Relaxed surfaces of Cu3As (Pm-3m)

Miller indices refer to the conventional cell with roughly a = 3.7 Å. A slab's termination, or an adsorbate's site, needn't be the most stable one. Unless it was free, the lattice is the bulk crystal's, which may come from another functional.

A (111) slab (4 As and 12 Cu atoms), relaxed in RPBE:
16
Lattice="5.3644 0 0 2.6822 4.6457 0 0 0 20.71" pbc="T T F"
As 5.364 3.097 6.938
Cu 1.333 0.77 7.127
Cu 4.031 0.77 7.127
Cu 2.682 3.106 7.127
Cu 5.364 1.596 9.216
Cu 4.064 3.848 9.216
Cu 6.665 3.848 9.216
As 2.682 1.549 9.419
As 0 0 11.291
Cu 4.064 2.346 11.494
Cu 6.665 2.346 11.494
Cu 5.364 4.598 11.494
Cu 1.349 0.779 13.583
Cu 4.015 0.779 13.583
Cu 2.682 3.088 13.583
As 5.364 3.097 13.772

A (111) slab with S added as an adsorbate (4 As, 12 Cu and 1 S atoms), relaxed in RPBE with the first 8 atoms held:
17
Lattice="5.3644 0 0 2.6822 4.6457 0 0 0 20.71" pbc="T T F"
As 5.364 3.097 5.688
Cu 1.333 0.77 5.877
Cu 4.031 0.77 5.877
Cu 2.682 3.106 5.877
Cu 5.364 1.596 7.966
Cu 4.064 3.848 7.966
Cu 6.665 3.848 7.966
As 2.682 1.549 8.169
As 0 0 10.031
Cu 4.035 2.329 10.276
Cu 6.695 2.329 10.276
Cu 5.365 4.633 10.276
As 5.365 3.097 12.333
Cu 1.401 0.809 12.46
Cu 3.964 0.809 12.46
Cu 2.683 3.029 12.46
S 0 0 14.012

A (111) slab with S added as an adsorbate (4 As, 12 Cu and 1 S atoms), relaxed in RPBE with the first 8 atoms held:
17
Lattice="5.3644 0 0 2.6822 4.6457 0 0 0 20.71" pbc="T T F"
As 5.364 3.097 5.688
Cu 1.333 0.77 5.877
Cu 4.031 0.77 5.877
Cu 2.682 3.106 5.877
Cu 5.364 1.596 7.966
Cu 4.064 3.848 7.966
Cu 6.665 3.848 7.966
As 2.682 1.549 8.169
Cu 4.046 2.336 10.216
Cu 6.683 2.336 10.216
Cu 5.364 4.62 10.216
As 0 0 10.478
As 5.364 3.097 12.336
Cu 1.318 0.761 12.527
Cu 4.047 0.761 12.527
Cu 2.682 3.124 12.527
S 2.682 1.549 14.125
